Relaxed structures from a DFT study of SiF3I adsorbed on Co/Si-terminated CoSi(100)

They can include metastable forms and reference structures, such as a clean host or a free molecule. Learned potentials proposed many of the starting structures, and made any amorphous part.

A slab (Co48F3ISi49), relaxed in rev-vdW-DF2 with the first 48 atoms held:
101
Lattice="12.4992 0 0 -3.1248 9.3744 0 0 0 25" pbc="T T F"
Co 0 2.219 6
Co 6.25 2.219 6
Co 3.125 5.344 6
Co 9.374 5.344 6
Co 0 8.469 6
Co 6.25 8.469 6
Si 0.983 0 6.055
Si 7.232 0 6.055
Si 4.107 3.125 6.055
Si 10.357 3.125 6.055
Si 0.983 6.25 6.055
Si 7.232 6.25 6.055
Si 4.687 0.58 6.874
Si 10.937 0.58 6.874
Co 2.468 1.562 6.929
Co 8.718 1.562 6.929
Si 1.562 3.704 6.874
Si 7.812 3.704 6.874
Co -0.657 4.687 6.929
Co 5.593 4.687 6.929
Si -1.562 6.829 6.874
Si 4.687 6.829 6.874
Co 2.468 7.812 6.929
Co 8.718 7.812 6.929
Co 4.687 2.468 8.21
Co 10.937 2.468 8.21
Co 1.562 5.593 8.21
Co 7.812 5.593 8.21
Co -1.562 8.718 8.21
Co 4.687 8.718 8.21
Si 0.58 1.562 8.264
Si 6.829 1.562 8.264
Si 3.704 4.687 8.264
Si 9.954 4.687 8.264
Si 0.58 7.812 8.264
Si 6.829 7.812 8.264
Co 5.344 0 9.139
Co 11.594 0 9.139
Si 3.125 0.983 9.084
Si 9.374 0.983 9.084
Co 2.219 3.125 9.139
Co 8.469 3.125 9.139
Si 0 4.107 9.084
Si 6.25 4.107 9.084
Co -0.906 6.25 9.139
Co 5.344 6.25 9.139
Si 3.125 7.232 9.084
Si 9.374 7.232 9.084
Co 0.014 2.216 10.428
Co 6.267 2.215 10.422
Co 3.137 5.338 10.425
Co 9.384 5.342 10.426
Co 0.013 8.476 10.429
Co 6.262 8.465 10.427
Si 0.984 0.003 10.496
Si 4.112 3.125 10.485
Si 10.357 3.121 10.49
Si 0.984 6.248 10.486
Si 7.232 6.248 10.494
Si 4.111 9.371 10.493
Si 4.708 0.567 11.295
Si 10.944 0.569 11.306
Co 8.738 1.536 11.313
Co 2.478 1.557 11.339
Si 1.577 3.694 11.32
Si 7.818 3.694 11.305
Co -0.647 4.666 11.299
Co 5.612 4.659 11.308
Si -1.559 6.822 11.305
Si 4.694 6.816 11.304
Co 2.485 7.78 11.311
Co 8.734 7.787 11.315
Co 4.744 2.482 12.593
Co 10.985 2.493 12.611
Co 1.601 5.606 12.602
Co 7.854 5.613 12.612
Co -1.517 8.737 12.614
Co 4.732 8.734 12.611
Si 0.603 1.539 12.836
Si 6.863 1.543 12.844
Si 3.725 4.652 12.822
Si 9.977 4.675 12.836
Si 0.614 7.782 12.845
Si 6.854 7.789 12.846
Si 3.246 0.913 13.445
Co 8.463 3.073 13.41
Si 0.069 4.08 13.439
Co -0.916 6.198 13.415
Co 5.326 6.189 13.411
Co 2.224 9.316 13.4
Co 8.459 9.323 13.415
Si 9.471 0.947 13.477
Co 2.225 3.035 13.503
Si 6.343 4.069 13.476
Si 3.22 7.184 13.475
Si 9.469 7.196 13.481
I 2.509 3.364 16.092
F -0.105 1.309 16.449
F 2.144 0.08 16.628
Si 1.371 1.406 17.009
F 1.309 1.516 18.586

A slab (Co48F3ISi49), relaxed in rev-vdW-DF2 with the first 48 atoms held:
101
Lattice="12.4992 0 0 -3.1248 9.3744 0 0 0 25" pbc="T T F"
Co 0 2.219 6
Co 6.25 2.219 6
Co 3.125 5.344 6
Co 9.374 5.344 6
Co 0 8.469 6
Co 6.25 8.469 6
Si 0.983 0 6.055
Si 7.232 0 6.055
Si 4.107 3.125 6.055
Si 10.357 3.125 6.055
Si 0.983 6.25 6.055
Si 7.232 6.25 6.055
Si 4.687 0.58 6.874
Si 10.937 0.58 6.874
Co 2.468 1.562 6.929
Co 8.718 1.562 6.929
Si 1.562 3.704 6.874
Si 7.812 3.704 6.874
Co -0.657 4.687 6.929
Co 5.593 4.687 6.929
Si -1.562 6.829 6.874
Si 4.687 6.829 6.874
Co 2.468 7.812 6.929
Co 8.718 7.812 6.929
Co 4.687 2.468 8.21
Co 10.937 2.468 8.21
Co 1.562 5.593 8.21
Co 7.812 5.593 8.21
Co -1.562 8.718 8.21
Co 4.687 8.718 8.21
Si 0.58 1.562 8.264
Si 6.829 1.562 8.264
Si 3.704 4.687 8.264
Si 9.954 4.687 8.264
Si 0.58 7.812 8.264
Si 6.829 7.812 8.264
Co 5.344 0 9.139
Co 11.594 0 9.139
Si 3.125 0.983 9.084
Si 9.374 0.983 9.084
Co 2.219 3.125 9.139
Co 8.469 3.125 9.139
Si 0 4.107 9.084
Si 6.25 4.107 9.084
Co -0.906 6.25 9.139
Co 5.344 6.25 9.139
Si 3.125 7.232 9.084
Si 9.374 7.232 9.084
Co 0.018 2.215 10.422
Co 6.264 2.216 10.428
Co 3.135 5.342 10.426
Co 9.387 5.338 10.425
Co 0.013 8.465 10.427
Co 6.263 8.476 10.429
Si 7.234 0.003 10.496
Si 4.107 3.121 10.49
Si 10.362 3.125 10.485
Si 0.983 6.248 10.494
Si 7.233 6.248 10.487
Si -2.138 9.371 10.493
Si 4.694 0.569 11.306
Si 10.958 0.567 11.295
Co 2.488 1.536 11.313
Co 8.728 1.557 11.339
Si 1.569 3.694 11.305
Si 7.826 3.694 11.32
Co -0.638 4.659 11.308
Co 5.603 4.666 11.299
Si -1.556 6.816 11.304
Si 4.691 6.822 11.305
Co 2.484 7.787 11.315
Co 8.735 7.78 11.311
Co 4.735 2.493 12.612
Co 10.994 2.482 12.593
Co 1.604 5.613 12.612
Co 7.851 5.606 12.602
Co -1.517 8.734 12.611
Co 4.733 8.737 12.614
Si 0.614 1.544 12.844
Si 6.852 1.539 12.835
Si 3.728 4.675 12.836
Si 9.975 4.651 12.822
Si 0.605 7.789 12.846
Si 6.863 7.782 12.845
Si 9.496 0.913 13.445
Co 2.213 3.073 13.41
Si 6.318 4.08 13.439
Co -0.923 6.189 13.411
Co 5.334 6.198 13.415
Co 2.209 9.323 13.415
Co 8.474 9.316 13.4
Si 3.221 0.947 13.477
Co 8.474 3.035 13.503
Si 0.093 4.069 13.476
Si 3.219 7.196 13.481
Si 9.47 7.184 13.475
I 8.751 3.362 16.093
F 6.179 1.251 16.443
F 8.454 0.072 16.633
Si 7.651 1.381 17.008
F 7.58 1.493 18.585

A slab (Co48F3ISi49), relaxed in rev-vdW-DF2 with the first 48 atoms held:
101
Lattice="12.4992 0 0 -3.1248 9.3744 0 0 0 25" pbc="T T F"
Co 0 2.219 6
Co 6.25 2.219 6
Co 3.125 5.344 6
Co 9.374 5.344 6
Co 0 8.469 6
Co 6.25 8.469 6
Si 0.983 0 6.055
Si 7.232 0 6.055
Si 4.107 3.125 6.055
Si 10.357 3.125 6.055
Si 0.983 6.25 6.055
Si 7.232 6.25 6.055
Si 4.687 0.58 6.874
Si 10.937 0.58 6.874
Co 2.468 1.562 6.929
Co 8.718 1.562 6.929
Si 1.562 3.704 6.874
Si 7.812 3.704 6.874
Co -0.657 4.687 6.929
Co 5.593 4.687 6.929
Si -1.562 6.829 6.874
Si 4.687 6.829 6.874
Co 2.468 7.812 6.929
Co 8.718 7.812 6.929
Co 4.687 2.468 8.21
Co 10.937 2.468 8.21
Co 1.562 5.593 8.21
Co 7.812 5.593 8.21
Co -1.562 8.718 8.21
Co 4.687 8.718 8.21
Si 0.58 1.562 8.264
Si 6.829 1.562 8.264
Si 3.704 4.687 8.264
Si 9.954 4.687 8.264
Si 0.58 7.812 8.264
Si 6.829 7.812 8.264
Co 5.344 0 9.139
Co 11.594 0 9.139
Si 3.125 0.983 9.084
Si 9.374 0.983 9.084
Co 2.219 3.125 9.139
Co 8.469 3.125 9.139
Si 0 4.107 9.084
Si 6.25 4.107 9.084
Co -0.906 6.25 9.139
Co 5.344 6.25 9.139
Si 3.125 7.232 9.084
Si 9.374 7.232 9.084
Co 0.012 2.216 10.427
Co 6.263 2.225 10.429
Co 3.138 5.34 10.428
Co 9.392 5.339 10.422
Co 0.011 8.467 10.426
Co 6.261 8.462 10.426
Si 4.109 3.127 10.496
Si 10.36 3.122 10.493
Si 0.983 6.246 10.491
Si 7.237 6.249 10.484
Si -2.142 9.373 10.493
Si 4.109 9.373 10.487
Si 4.691 0.574 11.305
Si 10.942 0.566 11.303
Co 2.484 1.538 11.315
Co 8.735 1.532 11.31
Si 1.569 3.693 11.305
Si 7.833 3.693 11.296
Co -0.636 4.661 11.314
Co 5.603 4.682 11.338
Si -1.555 6.819 11.304
Si 4.7 6.817 11.322
Co 2.479 7.791 11.3
Co 8.737 7.784 11.305
Co 4.731 2.488 12.616
Co 10.981 2.484 12.611
Co 1.612 5.617 12.614
Co 7.867 5.61 12.595
Co -1.521 8.738 12.611
Co 4.725 8.729 12.604
Si 0.603 1.539 12.843
Si 6.864 1.533 12.844
Si 3.727 4.662 12.835
Si 9.988 4.669 12.847
Si 0.603 7.801 12.836
Si 6.849 7.776 12.815
Co 2.207 3.073 13.414
Co 8.472 3.068 13.4
Si 6.367 4.036 13.444
Co -0.91 6.198 13.409
Si 3.188 7.207 13.442
Co 2.208 9.325 13.415
Co 8.45 9.312 13.409
Si 3.218 0.946 13.481
Si 9.468 0.935 13.475
Si 0.096 4.071 13.478
Co 5.348 6.157 13.512
Si 9.469 7.193 13.472
I 5.437 6.523 16.09
F 8.623 5.473 16.465
F 6.912 3.59 16.839
Si 7.204 5.128 17.072
F 7.249 5.398 18.632

A slab (Co48F3ISi49), relaxed in rev-vdW-DF2 with the first 48 atoms held:
101
Lattice="12.4992 0 0 -3.1248 9.3744 0 0 0 25" pbc="T T F"
Co 0 2.219 6
Co 6.25 2.219 6
Co 3.125 5.344 6
Co 9.374 5.344 6
Co 0 8.469 6
Co 6.25 8.469 6
Si 0.983 0 6.055
Si 7.232 0 6.055
Si 4.107 3.125 6.055
Si 10.357 3.125 6.055
Si 0.983 6.25 6.055
Si 7.232 6.25 6.055
Si 4.687 0.58 6.874
Si 10.937 0.58 6.874
Co 2.468 1.562 6.929
Co 8.718 1.562 6.929
Si 1.562 3.704 6.874
Si 7.812 3.704 6.874
Co -0.657 4.687 6.929
Co 5.593 4.687 6.929
Si -1.562 6.829 6.874
Si 4.687 6.829 6.874
Co 2.468 7.812 6.929
Co 8.718 7.812 6.929
Co 4.687 2.468 8.21
Co 10.937 2.468 8.21
Co 1.562 5.593 8.21
Co 7.812 5.593 8.21
Co -1.562 8.718 8.21
Co 4.687 8.718 8.21
Si 0.58 1.562 8.264
Si 6.829 1.562 8.264
Si 3.704 4.687 8.264
Si 9.954 4.687 8.264
Si 0.58 7.812 8.264
Si 6.829 7.812 8.264
Co 5.344 0 9.139
Co 11.594 0 9.139
Si 3.125 0.983 9.084
Si 9.374 0.983 9.084
Co 2.219 3.125 9.139
Co 8.469 3.125 9.139
Si 0 4.107 9.084
Si 6.25 4.107 9.084
Co -0.906 6.25 9.139
Co 5.344 6.25 9.139
Si 3.125 7.232 9.084
Si 9.374 7.232 9.084
Co 0.012 2.213 10.425
Co 6.26 2.217 10.426
Co 3.138 5.34 10.427
Co 9.388 5.351 10.429
Co 0.018 8.464 10.422
Co 6.263 8.466 10.428
Si 0.988 0 10.485
Si 4.107 3.123 10.494
Si 10.358 3.124 10.486
Si 0.986 6.246 10.493
Si 7.234 6.252 10.496
Si 4.107 9.371 10.49
Si 4.693 0.569 11.305
Si 10.951 0.569 11.32
Co 2.487 1.535 11.308
Co 8.728 1.541 11.299
Si 1.569 3.691 11.304
Si 7.816 3.698 11.305
Co -0.64 4.655 11.311
Co 5.609 4.662 11.315
Si -1.542 6.817 11.295
Si 4.694 6.818 11.306
Co 2.488 7.785 11.313
Co 8.728 7.807 11.339
Co 4.729 2.489 12.612
Co 10.975 2.482 12.602
Co 1.607 5.609 12.611
Co 7.858 5.612 12.614
Co -1.505 8.732 12.593
Co 4.735 8.742 12.611
Si 0.6 1.527 12.822
Si 6.852 1.55 12.836
Si 3.729 4.665 12.846
Si 9.988 4.658 12.845
Si 0.614 7.793 12.844
Si 6.852 7.789 12.837
Si 9.443 0.956 13.439
Co 2.201 3.064 13.411
Co 8.459 3.073 13.415
Co -0.901 6.191 13.401
Co 5.334 6.198 13.415
Si 9.495 7.163 13.446
Co 2.213 9.323 13.41
Si 3.218 0.945 13.476
Si 0.095 4.059 13.475
Si 6.344 4.072 13.481
Si 3.221 7.196 13.477
Co 8.475 9.285 13.503
I 11.889 0.24 16.091
F 6.115 7.608 16.465
F 8.342 6.335 16.61
Si 7.599 7.672 17.008
F 7.556 7.774 18.587

A slab (Co48F3ISi49), relaxed in rev-vdW-DF2 with the first 48 atoms held:
101
Lattice="12.4992 0 0 -3.1248 9.3744 0 0 0 25" pbc="T T F"
Co 0 2.219 6
Co 6.25 2.219 6
Co 3.125 5.344 6
Co 9.374 5.344 6
Co 0 8.469 6
Co 6.25 8.469 6
Si 0.983 0 6.055
Si 7.232 0 6.055
Si 4.107 3.125 6.055
Si 10.357 3.125 6.055
Si 0.983 6.25 6.055
Si 7.232 6.25 6.055
Si 4.687 0.58 6.874
Si 10.937 0.58 6.874
Co 2.468 1.562 6.929
Co 8.718 1.562 6.929
Si 1.562 3.704 6.874
Si 7.812 3.704 6.874
Co -0.657 4.687 6.929
Co 5.593 4.687 6.929
Si -1.562 6.829 6.874
Si 4.687 6.829 6.874
Co 2.468 7.812 6.929
Co 8.718 7.812 6.929
Co 4.687 2.468 8.21
Co 10.937 2.468 8.21
Co 1.562 5.593 8.21
Co 7.812 5.593 8.21
Co -1.562 8.718 8.21
Co 4.687 8.718 8.21
Si 0.58 1.562 8.264
Si 6.829 1.562 8.264
Si 3.704 4.687 8.264
Si 9.954 4.687 8.264
Si 0.58 7.812 8.264
Si 6.829 7.812 8.264
Co 5.344 0 9.139
Co 11.594 0 9.139
Si 3.125 0.983 9.084
Si 9.374 0.983 9.084
Co 2.219 3.125 9.139
Co 8.469 3.125 9.139
Si 0 4.107 9.084
Si 6.25 4.107 9.084
Co -0.906 6.25 9.139
Co 5.344 6.25 9.139
Si 3.125 7.232 9.084
Si 9.374 7.232 9.084
Co 0.014 2.225 10.429
Co 6.262 2.216 10.427
Co 3.142 5.339 10.422
Co 9.388 5.341 10.428
Co 0.012 8.462 10.426
Co 6.261 8.467 10.426
Si 4.111 3.122 10.493
Si 10.359 3.127 10.496
Si 0.987 6.249 10.485
Si 7.232 6.246 10.491
Si -2.141 9.373 10.487
Si 4.108 9.373 10.493
Si 4.693 0.566 11.303
Si 10.941 0.574 11.305
Co 2.485 1.532 11.31
Co 8.734 1.538 11.315
Si 1.583 3.693 11.296
Si 7.819 3.694 11.305
Co -0.646 4.682 11.338
Co 5.613 4.66 11.314
Si -1.549 6.817 11.322
Si 4.694 6.819 11.304
Co 2.488 7.784 11.305
Co 8.729 7.791 11.3
Co 4.731 2.484 12.611
Co 10.98 2.489 12.616
Co 1.617 5.61 12.595
Co 7.861 5.617 12.613
Co -1.525 8.73 12.603
Co 4.729 8.738 12.611
Si 0.614 1.533 12.843
Si 6.853 1.539 12.843
Si 3.738 4.669 12.847
Si 9.976 4.662 12.835
Si 0.599 7.776 12.816
Si 6.852 7.801 12.836
Co 2.223 3.068 13.4
Co 8.457 3.073 13.413
Si 0.117 4.036 13.443
Co 5.339 6.198 13.408
Si 9.438 7.208 13.443
Co 2.201 9.312 13.409
Co 8.458 9.326 13.415
Si 3.218 0.934 13.474
Si 9.468 0.946 13.481
Si 6.346 4.071 13.478
Co -0.902 6.157 13.512
Si 3.219 7.193 13.471
I -0.822 6.516 16.091
F 2.403 5.604 16.479
F 0.777 3.64 16.815
Si 0.996 5.187 17.07
F 1.018 5.438 18.634
